Relaxed structures from a DFT study of the etch step (*Ge)(*GeH)GeF2 + HF(g) + H2O(g) → (*Ge)GeF3 + *GeH2 + H2O(g) (HF breaking the Ge-Ge chain bond, with H2O as the proton's relay; once the site has reacted with 1 HF) on Ge(110), with one H on each top Ge atom

They can include metastable forms, forms that only their symmetry keeps from distorting, and reference structures, such as a clean host or a free molecule. Many lattices were held, and may come from another functional. Learned potentials proposed many of the starting structures, and made any amorphous part.

A slab (3 F, 60 Ge, 27 H and 1 O atoms), relaxed in r2SCAN+rVV10 with the first 24 atoms held:
91
Lattice="11.9997 0 0 0 11.3135 0 0 0 27.5" pbc="T T F"
H 2 0.518 6
H 6 0.518 6
H 10 0.518 6
H 0 3.724 6
H 4 3.724 6
H 8 3.724 6
H 2 6.175 6
H 6 6.175 6
H 10 6.175 6
H 0 9.381 6
H 4 9.381 6
H 8 9.381 6
Ge 2 1.414 7.253
Ge 6 1.414 7.253
Ge 10 1.414 7.253
Ge 0 2.828 7.253
Ge 4 2.828 7.253
Ge 8 2.828 7.253
Ge 2 7.071 7.253
Ge 6 7.071 7.253
Ge 10 7.071 7.253
Ge 0 8.485 7.253
Ge 4 8.485 7.253
Ge 8 8.485 7.253
Ge 9.994 0.005 9.239
Ge 0.003 4.237 9.235
Ge 4.004 4.244 9.238
Ge 8 4.24 9.244
Ge 1.999 5.659 9.237
Ge 6.004 5.659 9.238
Ge 10.005 5.652 9.233
Ge 4.003 9.902 9.234
Ge 8.004 9.897 9.246
Ge 11.988 9.908 9.23
Ge 1.999 11.304 9.232
Ge 6.002 11.311 9.241
Ge 2.002 1.392 11.231
Ge 6.002 1.408 11.247
Ge 0.007 2.809 11.221
Ge 3.991 2.817 11.228
Ge 8.005 2.814 11.238
Ge 1.98 7.114 11.202
Ge 6.015 7.077 11.228
Ge 10.008 7.058 11.227
Ge 4.007 8.487 11.226
Ge 8.019 8.485 11.248
Ge 11.984 8.52 11.236
Ge 10 1.395 11.251
Ge 0.024 4.229 13.199
Ge 7.977 4.214 13.238
Ge 3.956 4.311 13.154
Ge 10.007 5.603 13.193
Ge 1.968 5.717 13.182
Ge 5.991 5.651 13.206
Ge 6 11.234 13.204
Ge 2.022 0.005 13.251
Ge 9.988 0.021 13.284
Ge 8.033 9.834 13.298
Ge 3.985 9.858 13.255
Ge 11.993 9.924 13.253
Ge 2.052 1.446 15.223
Ge 0.053 2.83 15.19
Ge 5.995 7.023 15.209
Ge 10.034 6.988 15.173
Ge 1.981 7.097 15.199
Ge 4.012 8.435 15.234
Ge 11.974 8.459 15.199
Ge 6.486 1.058 15.328
Ge 10.062 1.462 15.27
Ge 8.094 2.906 15.309
Ge 3.721 3.2 15.284
Ge 8.033 8.342 15.259
H 5.145 2.874 15.783
F 7.583 11.173 16.042
H 3.199 4.245 16.292
H 0.08 3.758 16.43
H 5.95 6.084 16.441
H 10.099 6.073 16.421
H 1.939 6.181 16.444
H 2.081 0.58 16.501
H 10.126 0.579 16.527
H 8.008 3.845 16.514
H 11.933 9.338 16.473
H 4.026 9.351 16.481
F 5.245 0.676 16.565
H 8.103 9.059 16.615
H 6.048 11.17 17.996
F 8.061 1.775 18.216
H 7.584 0.976 18.473
O 6.629 11.082 18.772
H 6.069 11.269 19.533

A slab (3 F, 60 Ge, 27 H and 1 O atoms), relaxed in r2SCAN+rVV10 with the first 24 atoms held:
91
Lattice="11.9997 0 0 0 11.3135 0 0 0 27.5" pbc="T T F"
H 2 0.518 6
H 6 0.518 6
H 10 0.518 6
H 0 3.724 6
H 4 3.724 6
H 8 3.724 6
H 2 6.175 6
H 6 6.175 6
H 10 6.175 6
H 0 9.381 6
H 4 9.381 6
H 8 9.381 6
Ge 2 1.414 7.253
Ge 6 1.414 7.253
Ge 10 1.414 7.253
Ge 0 2.828 7.253
Ge 4 2.828 7.253
Ge 8 2.828 7.253
Ge 2 7.071 7.253
Ge 6 7.071 7.253
Ge 10 7.071 7.253
Ge 0 8.485 7.253
Ge 4 8.485 7.253
Ge 8 8.485 7.253
Ge 9.989 0.001 9.229
Ge 0.001 4.235 9.229
Ge 4.011 4.235 9.234
Ge 9.998 5.644 9.228
Ge 2.003 5.651 9.227
Ge 6.002 5.659 9.241
Ge 4.008 9.906 9.241
Ge 7.995 9.906 9.239
Ge 11.994 9.92 9.219
Ge 2.006 11.308 9.229
Ge 6 0.014 9.29
Ge 7.989 4.228 9.25
Ge 2.007 1.389 11.228
Ge 9.989 1.383 11.238
Ge 3.986 2.834 11.242
Ge 11.995 2.786 11.197
Ge 1.976 7.122 11.174
Ge 6.008 7.072 11.238
Ge 10.022 7.081 11.197
Ge 4.009 8.49 11.232
Ge 8.012 8.475 11.219
Ge 11.989 8.531 11.211
Ge 8.011 2.825 11.268
Ge 6 1.426 11.352
Ge 11.992 4.217 13.148
Ge 3.927 4.356 13.135
Ge 1.918 5.69 13.11
Ge 8.009 4.282 13.221
Ge 5.986 5.675 13.236
Ge 10.023 5.651 13.159
Ge 0.001 9.903 13.243
Ge 2.009 11.312 13.245
Ge 9.998 0.006 13.266
Ge 3.947 9.807 13.307
Ge 8.076 9.783 13.288
Ge 6.028 11.13 13.303
H 5.179 2.173 14.75
Ge 0.041 2.843 15.145
Ge 3.911 2.969 15.089
Ge 1.915 6.975 15.142
Ge 2.027 1.469 15.187
Ge 10.058 1.467 15.222
Ge 10.046 6.992 15.172
Ge 11.987 8.441 15.191
Ge 8.277 3.108 15.328
Ge 5.972 7.031 15.267
Ge 3.902 8.332 15.265
Ge 8.039 8.329 15.266
H 6.903 2.551 15.699
Ge 6.189 0.233 15.815
H 1.849 6.006 16.348
H 0.039 3.769 16.386
H 4.139 3.75 16.391
H 8.64 4.144 16.395
H 10.143 6.07 16.408
H 2.056 0.615 16.474
H 10.186 0.602 16.488
H 5.983 6.049 16.462
H 3.635 9.18 16.52
H 8.206 9.206 16.517
H 0 9.319 16.465
F 5.825 9.953 16.451
F 7.72 0.372 16.641
F 5.174 1.092 16.973
H 5.871 2.609 17.961
O 6.238 3.458 18.242
H 6.02 3.517 19.177

A slab (3 F, 60 Ge, 27 H and 1 O atoms), relaxed in r2SCAN+rVV10 with the first 24 atoms held:
91
Lattice="11.9997 0 0 0 11.3135 0 0 0 27.5" pbc="T T F"
H 2 0.518 6
H 6 0.518 6
H 10 0.518 6
H 0 3.724 6
H 4 3.724 6
H 8 3.724 6
H 2 6.175 6
H 6 6.175 6
H 10 6.175 6
H 0 9.381 6
H 4 9.381 6
H 8 9.381 6
Ge 2 1.414 7.253
Ge 6 1.414 7.253
Ge 10 1.414 7.253
Ge 0 2.828 7.253
Ge 4 2.828 7.253
Ge 8 2.828 7.253
Ge 2 7.071 7.253
Ge 6 7.071 7.253
Ge 10 7.071 7.253
Ge 0 8.485 7.253
Ge 4 8.485 7.253
Ge 8 8.485 7.253
Ge 9.991 0.007 9.236
Ge 0.004 4.236 9.233
Ge 4.008 4.24 9.234
Ge 7.999 4.234 9.246
Ge 10.004 5.647 9.23
Ge 2.001 5.656 9.234
Ge 6.006 5.658 9.239
Ge 4.007 9.904 9.234
Ge 8.001 9.899 9.248
Ge 11.985 9.913 9.226
Ge 2.001 11.303 9.231
Ge 6 0.007 9.259
Ge 2.005 1.393 11.229
Ge 10.003 1.392 11.249
Ge 0.008 2.807 11.219
Ge 3.992 2.825 11.231
Ge 8.004 2.806 11.243
Ge 1.973 7.133 11.179
Ge 6.019 7.077 11.23
Ge 10.009 7.052 11.223
Ge 4.01 8.49 11.226
Ge 8.026 8.481 11.246
Ge 11.976 8.523 11.225
Ge 6.002 1.399 11.295
Ge 3.904 4.381 13.111
Ge 0.017 4.226 13.197
Ge 7.975 4.21 13.236
Ge 10.002 5.601 13.191
Ge 5.985 5.652 13.213
Ge 1.923 5.76 13.163
Ge 2.017 11.306 13.24
Ge 10.01 0.019 13.28
Ge 8.062 9.822 13.299
Ge -0.001 9.899 13.257
Ge 3.993 9.856 13.259
Ge 6.031 11.203 13.262
H 5.205 2.402 14.795
Ge 3.822 3.053 15.109
Ge 2.038 1.437 15.207
Ge 0.072 2.856 15.21
Ge 6.002 7.027 15.215
Ge 10.046 6.961 15.19
Ge 1.991 7.085 15.21
Ge 4.014 8.434 15.237
Ge 11.979 8.443 15.22
Ge 10.104 1.465 15.263
Ge 8.128 2.88 15.286
Ge 8.054 8.325 15.255
Ge 6.478 1.086 15.37
F 7.548 11.185 16.195
H 0.1 3.781 16.445
H 4.025 3.838 16.417
H 10.104 6.037 16.43
H 1.978 6.108 16.411
H 5.96 6.092 16.449
H 10.168 0.533 16.485
H 2.124 0.601 16.5
H 8.024 3.797 16.51
H 11.923 9.337 16.483
H 4.025 9.356 16.48
H 8.125 9.059 16.602
F 5.349 0.998 16.734
H 7.894 0.472 17.81
F 9.894 2.7 18.167
H 9.189 2.075 18.377
O 8.045 1.027 18.599
H 7.174 1.371 18.824

A slab (3 F, 60 Ge, 27 H and 1 O atoms), relaxed in r2SCAN+rVV10 with the first 24 atoms held:
91
Lattice="11.9997 0 0 0 11.3135 0 0 0 27.5" pbc="T T F"
H 2 0.518 6
H 6 0.518 6
H 10 0.518 6
H 0 3.724 6
H 4 3.724 6
H 8 3.724 6
H 2 6.175 6
H 6 6.175 6
H 10 6.175 6
H 0 9.381 6
H 4 9.381 6
H 8 9.381 6
Ge 2 1.414 7.253
Ge 6 1.414 7.253
Ge 10 1.414 7.253
Ge 0 2.828 7.253
Ge 4 2.828 7.253
Ge 8 2.828 7.253
Ge 2 7.071 7.253
Ge 6 7.071 7.253
Ge 10 7.071 7.253
Ge 0 8.485 7.253
Ge 4 8.485 7.253
Ge 8 8.485 7.253
Ge 9.994 0.004 9.238
Ge 0.002 4.237 9.234
Ge 4.003 4.245 9.238
Ge 8 4.241 9.243
Ge 1.996 5.66 9.237
Ge 6.003 5.659 9.238
Ge 10.004 5.653 9.233
Ge 4.002 9.901 9.234
Ge 8.003 9.896 9.246
Ge 11.989 9.907 9.231
Ge 1.999 11.305 9.233
Ge 6.001 11.31 9.239
Ge 2.003 1.394 11.231
Ge 6.002 1.408 11.242
Ge 0.007 2.809 11.22
Ge 3.993 2.82 11.23
Ge 8.004 2.813 11.234
Ge 1.977 7.112 11.204
Ge 6.011 7.079 11.228
Ge 10.007 7.058 11.229
Ge 4.001 8.489 11.228
Ge 8.018 8.484 11.248
Ge 11.983 8.521 11.238
Ge 9.999 1.395 11.251
Ge 0.022 4.225 13.199
Ge 7.972 4.213 13.233
Ge 3.955 4.308 13.162
Ge 10.007 5.598 13.193
Ge 1.965 5.714 13.184
Ge 5.987 5.652 13.207
Ge 6.002 11.243 13.204
Ge 2.024 0.013 13.255
Ge 9.989 0.02 13.284
Ge 8.031 9.841 13.293
Ge 3.988 9.866 13.253
Ge 11.997 9.928 13.254
Ge 2.052 1.452 15.231
Ge 0.048 2.831 15.194
Ge 5.986 7.024 15.212
Ge 10.04 6.983 15.173
Ge 1.978 7.096 15.2
Ge 8.032 8.329 15.239
Ge 4.005 8.44 15.232
Ge 11.974 8.462 15.199
Ge 6.453 1.069 15.337
Ge 10.051 1.468 15.264
Ge 8.078 2.907 15.304
Ge 3.724 3.208 15.301
H 5.153 2.896 15.8
F 7.547 11.172 16.063
H 3.2 4.258 16.303
H 0.066 3.762 16.431
H 5.949 6.089 16.446
H 10.096 6.077 16.428
H 1.935 6.183 16.446
H 2.079 0.585 16.508
H 10.112 0.592 16.53
F 5.154 0.656 16.488
H 8.016 3.86 16.499
H 4.015 9.35 16.483
H 11.936 9.339 16.474
H 8.121 9.04 16.601
H 7.098 10.517 18.062
F 7.442 1.966 18.155
H 5.731 11.14 18.189
H 7.134 1.102 18.472
O 6.545 10.994 18.696

A slab (3 F, 60 Ge, 27 H and 1 O atoms), relaxed in r2SCAN+rVV10 with the first 24 atoms held:
91
Lattice="11.9997 0 0 0 11.3135 0 0 0 27.5" pbc="T T F"
H 2 0.518 6
H 6 0.518 6
H 10 0.518 6
H 0 3.724 6
H 4 3.724 6
H 8 3.724 6
H 2 6.175 6
H 6 6.175 6
H 10 6.175 6
H 0 9.381 6
H 4 9.381 6
H 8 9.381 6
Ge 2 1.414 7.253
Ge 6 1.414 7.253
Ge 10 1.414 7.253
Ge 0 2.828 7.253
Ge 4 2.828 7.253
Ge 8 2.828 7.253
Ge 2 7.071 7.253
Ge 6 7.071 7.253
Ge 10 7.071 7.253
Ge 0 8.485 7.253
Ge 4 8.485 7.253
Ge 8 8.485 7.253
Ge 9.993 0.007 9.238
Ge 0.003 4.236 9.233
Ge 4.007 4.241 9.235
Ge 7.999 4.237 9.246
Ge 10.004 5.65 9.232
Ge 2.001 5.656 9.233
Ge 6.005 5.658 9.239
Ge 4.006 9.903 9.235
Ge 8.002 9.9 9.245
Ge 11.987 9.911 9.228
Ge 2.001 11.304 9.232
Ge 6.001 0.003 9.251
Ge 2.007 1.393 11.23
Ge 0.008 2.809 11.22
Ge 3.993 2.824 11.232
Ge 8.005 2.812 11.245
Ge 1.979 7.125 11.186
Ge 6.015 7.074 11.232
Ge 10.008 7.055 11.228
Ge 4.01 8.491 11.229
Ge 8.02 8.481 11.242
Ge 11.982 8.518 11.228
Ge 6.003 1.406 11.272
Ge 10.002 1.394 11.252
Ge 3.919 4.342 13.139
Ge 2.031 0.001 13.247
Ge 0.017 4.236 13.192
Ge 7.967 4.213 13.245
Ge 9.998 5.605 13.2
Ge 1.944 5.742 13.167
Ge 5.978 5.653 13.218
Ge 6.021 11.23 13.237
Ge 10.008 -0.001 13.273
Ge 8.043 9.832 13.288
Ge 0.012 9.905 13.253
Ge 3.998 9.857 13.262
Ge 2.059 1.442 15.218
Ge 10.083 1.456 15.237
Ge 0.069 2.837 15.181
Ge 3.78 3.137 15.217
Ge 5.995 7.023 15.225
Ge 10.037 6.991 15.183
Ge 1.992 7.083 15.204
Ge 8.033 8.344 15.247
Ge 4.012 8.436 15.245
Ge 11.987 8.449 15.21
H 5.262 2.671 15.282
Ge 8.101 2.87 15.292
Ge 6.424 1.07 15.371
F 7.519 11.25 16.267
H 0.07 3.758 16.427
H 3.61 4.077 16.421
H 1.961 6.127 16.42
H 10.089 6.077 16.432
H 2.087 0.592 16.505
H 10.15 0.581 16.509
F 5.147 0.689 16.534
H 8.083 3.785 16.523
H 5.968 6.081 16.452
H 11.944 9.341 16.475
H 4.01 9.353 16.488
H 8.107 9.103 16.581
H 7.141 0.418 18.016
F 5.951 3.149 17.971
H 6.315 2.334 18.33
O 7.029 0.995 18.792
H 7.916 1.131 19.14

A slab (3 F, 60 Ge, 27 H and 1 O atoms), relaxed in r2SCAN+rVV10 with the first 24 atoms held:
91
Lattice="11.9997 0 0 0 11.3135 0 0 0 27.5" pbc="T T F"
H 2 0.518 6
H 6 0.518 6
H 10 0.518 6
H 0 3.724 6
H 4 3.724 6
H 8 3.724 6
H 2 6.175 6
H 6 6.175 6
H 10 6.175 6
H 0 9.381 6
H 4 9.381 6
H 8 9.381 6
Ge 2 1.414 7.253
Ge 6 1.414 7.253
Ge 10 1.414 7.253
Ge 0 2.828 7.253
Ge 4 2.828 7.253
Ge 8 2.828 7.253
Ge 2 7.071 7.253
Ge 6 7.071 7.253
Ge 10 7.071 7.253
Ge 0 8.485 7.253
Ge 4 8.485 7.253
Ge 8 8.485 7.253
Ge 6.001 -0.001 9.245
Ge 9.992 0.007 9.24
Ge 0 4.236 9.235
Ge 4.002 4.244 9.233
Ge 8 4.238 9.245
Ge 1.996 5.658 9.235
Ge 6.004 5.658 9.237
Ge 10.002 5.651 9.233
Ge 4.004 9.902 9.235
Ge 8.002 9.897 9.247
Ge 11.985 9.91 9.228
Ge 1.999 11.302 9.231
Ge 2.002 1.391 11.229
Ge 0.008 2.81 11.224
Ge 3.989 2.82 11.221
Ge 8.006 2.814 11.243
Ge 1.977 7.122 11.193
Ge 6.017 7.076 11.227
Ge 10.008 7.056 11.227
Ge 4.009 8.489 11.229
Ge 8.021 8.485 11.249
Ge 11.98 8.52 11.231
Ge 6.002 1.412 11.254
Ge 10.001 1.394 11.257
Ge 3.934 4.334 13.129
Ge 0.022 4.231 13.203
Ge 7.976 4.214 13.242
Ge 10.006 5.604 13.195
Ge 1.954 5.735 13.175
Ge 5.986 5.651 13.208
Ge 6.004 11.241 13.215
Ge 2.02 11.311 13.245
Ge 9.993 0.016 13.29
Ge 8.032 9.836 13.3
Ge 3.991 9.862 13.258
Ge 11.995 9.913 13.253
Ge 2.056 1.437 15.214
Ge 0.065 2.832 15.196
Ge 3.757 3.152 15.217
Ge 5.995 7.022 15.212
Ge 10.037 6.986 15.179
Ge 1.99 7.093 15.205
Ge 4.016 8.439 15.239
Ge 11.98 8.453 15.207
Ge 6.486 1.076 15.336
Ge 10.077 1.458 15.278
Ge 8.117 2.904 15.312
Ge 8.034 8.339 15.259
H 5.23 2.733 15.464
F 7.581 11.174 16.04
H 0.099 3.758 16.437
H 3.454 4.133 16.368
H 5.951 6.08 16.44
H 10.1 6.067 16.424
H 1.957 6.152 16.432
H 2.114 0.587 16.502
H 10.14 0.579 16.538
H 8.035 3.852 16.511
H 11.939 9.34 16.475
H 4.032 9.353 16.489
F 5.26 0.693 16.592
H 8.1 9.062 16.612
H 6.057 11.17 17.982
F 8.045 1.774 18.233
H 7.564 0.978 18.495
O 6.61 11.076 18.779
H 6.021 11.269 19.516

A slab (3 F, 60 Ge and 25 H atoms), relaxed in r2SCAN+rVV10 with the first 24 atoms held:
88
Lattice="11.9997 0 0 0 11.3135 0 0 0 27.5" pbc="T T F"
H 2 0.518 6
H 6 0.518 6
H 10 0.518 6
H 0 3.724 6
H 4 3.724 6
H 8 3.724 6
H 2 6.175 6
H 6 6.175 6
H 10 6.175 6
H 0 9.381 6
H 4 9.381 6
H 8 9.381 6
Ge 2 1.414 7.253
Ge 6 1.414 7.253
Ge 10 1.414 7.253
Ge 0 2.828 7.253
Ge 4 2.828 7.253
Ge 8 2.828 7.253
Ge 2 7.071 7.253
Ge 6 7.071 7.253
Ge 10 7.071 7.253
Ge 0 8.485 7.253
Ge 4 8.485 7.253
Ge 8 8.485 7.253
Ge 2.011 0.001 9.23
Ge -0.001 4.234 9.229
Ge 7.988 4.236 9.234
Ge 2 5.644 9.227
Ge 9.999 5.65 9.226
Ge 5.996 5.658 9.24
Ge 0.006 9.921 9.219
Ge 4.004 9.904 9.239
Ge 7.994 9.905 9.239
Ge 9.994 11.31 9.228
Ge 6 0.012 9.292
Ge 4.009 4.227 9.253
Ge 2.009 1.386 11.239
Ge 9.989 1.393 11.226
Ge 0.003 2.786 11.198
Ge 8.012 2.838 11.244
Ge 1.976 7.08 11.198
Ge 5.991 7.072 11.234
Ge 10.03 7.115 11.176
Ge 0.011 8.536 11.213
Ge 3.985 8.473 11.218
Ge 7.997 8.479 11.221
Ge 3.989 2.825 11.274
Ge 6.001 1.425 11.355
Ge 8.07 4.357 13.144
Ge 10.084 5.685 13.118
Ge 9.98 0.003 13.241
Ge 0.007 4.206 13.157
Ge 3.992 4.284 13.227
Ge 1.971 5.648 13.16
Ge 6.011 5.678 13.234
Ge 11.995 9.918 13.24
Ge 2.007 0.011 13.268
Ge 3.923 9.785 13.282
Ge 8.055 9.797 13.287
Ge 5.979 11.122 13.302
H 6.771 2.233 14.807
Ge 8.073 2.978 15.105
Ge 10.078 6.979 15.145
Ge 1.956 1.462 15.234
Ge 9.952 1.464 15.192
Ge 11.954 2.823 15.152
Ge 1.932 7.002 15.163
Ge 11.998 8.455 15.185
Ge 6.015 7.046 15.257
Ge 3.939 8.336 15.261
Ge 8.092 8.337 15.256
Ge 3.691 3.16 15.362
Ge 5.896 0.198 15.807
H 5.058 2.746 15.923
H 3.154 4.238 16.326
H 7.896 3.775 16.398
H 11.955 3.756 16.388
H 10.146 6.02 16.357
H 1.824 6.096 16.41
F 6.113 9.891 16.437
H 1.86 0.592 16.5
H 9.925 0.607 16.475
H 6.009 6.07 16.46
H 3.757 9.222 16.505
H 8.349 9.203 16.501
H 11.99 9.328 16.462
F 4.389 0.476 16.639
F 7.024 0.967 16.894

A slab (3 F, 60 Ge and 25 H atoms), relaxed in r2SCAN+rVV10 with the first 24 atoms held:
88
Lattice="11.9997 0 0 0 11.3135 0 0 0 27.5" pbc="T T F"
H 2 0.518 6
H 6 0.518 6
H 10 0.518 6
H 0 3.724 6
H 4 3.724 6
H 8 3.724 6
H 2 6.175 6
H 6 6.175 6
H 10 6.175 6
H 0 9.381 6
H 4 9.381 6
H 8 9.381 6
Ge 2 1.414 7.253
Ge 6 1.414 7.253
Ge 10 1.414 7.253
Ge 0 2.828 7.253
Ge 4 2.828 7.253
Ge 8 2.828 7.253
Ge 2 7.071 7.253
Ge 6 7.071 7.253
Ge 10 7.071 7.253
Ge 0 8.485 7.253
Ge 4 8.485 7.253
Ge 8 8.485 7.253
Ge 9.987 0.003 9.231
Ge 0.001 4.233 9.229
Ge 4.012 4.233 9.235
Ge 2.002 5.649 9.225
Ge 10 5.642 9.226
Ge 6.003 5.657 9.24
Ge 4.008 9.907 9.239
Ge 7.995 9.905 9.239
Ge 11.992 9.924 9.217
Ge 2.007 11.309 9.228
Ge 6.001 0.015 9.291
Ge 7.991 4.227 9.253
Ge 2.011 1.394 11.225
Ge 9.991 1.385 11.242
Ge 3.99 2.837 11.246
Ge 11.997 2.788 11.198
Ge 1.971 7.122 11.168
Ge 6.009 7.072 11.234
Ge 10.024 7.078 11.194
Ge 4.006 8.485 11.225
Ge 8.016 8.472 11.215
Ge 11.987 8.537 11.21
Ge 8.012 2.826 11.275
Ge 6.002 1.425 11.357
Ge 3.925 4.365 13.139
Ge 1.916 5.697 13.111
Ge 2.014 0.005 13.24
Ge 11.996 4.215 13.152
Ge 8.01 4.283 13.23
Ge 10.028 5.649 13.158
Ge 5.988 5.678 13.234
Ge 0.005 9.911 13.242
Ge 9.995 0.006 13.269
Ge 3.947 9.808 13.291
Ge 8.078 9.781 13.281
Ge 6.03 11.125 13.304
H 5.215 2.189 14.712
Ge 0.047 2.836 15.147
Ge 3.937 2.96 15.082
Ge 1.927 6.983 15.143
Ge 2.042 1.467 15.191
Ge 10.055 1.464 15.229
Ge 10.064 6.998 15.165
Ge 0.001 8.45 15.189
Ge 5.981 7.049 15.256
Ge 3.91 8.346 15.258
Ge 8.058 8.333 15.262
Ge 8.298 3.134 15.353
Ge 6.153 0.205 15.805
H 6.929 2.679 15.859
H 1.865 6.015 16.35
H 4.178 3.733 16.387
H 0.041 3.765 16.385
H 8.78 4.196 16.351
H 10.169 6.083 16.405
H 2.07 0.612 16.475
H 10.172 0.603 16.5
H 5.984 6.076 16.46
H 3.648 9.2 16.51
H 8.231 9.215 16.509
H 0.007 9.326 16.464
F 5.862 9.917 16.454
F 7.682 0.416 16.618
F 5.08 1.04 16.898
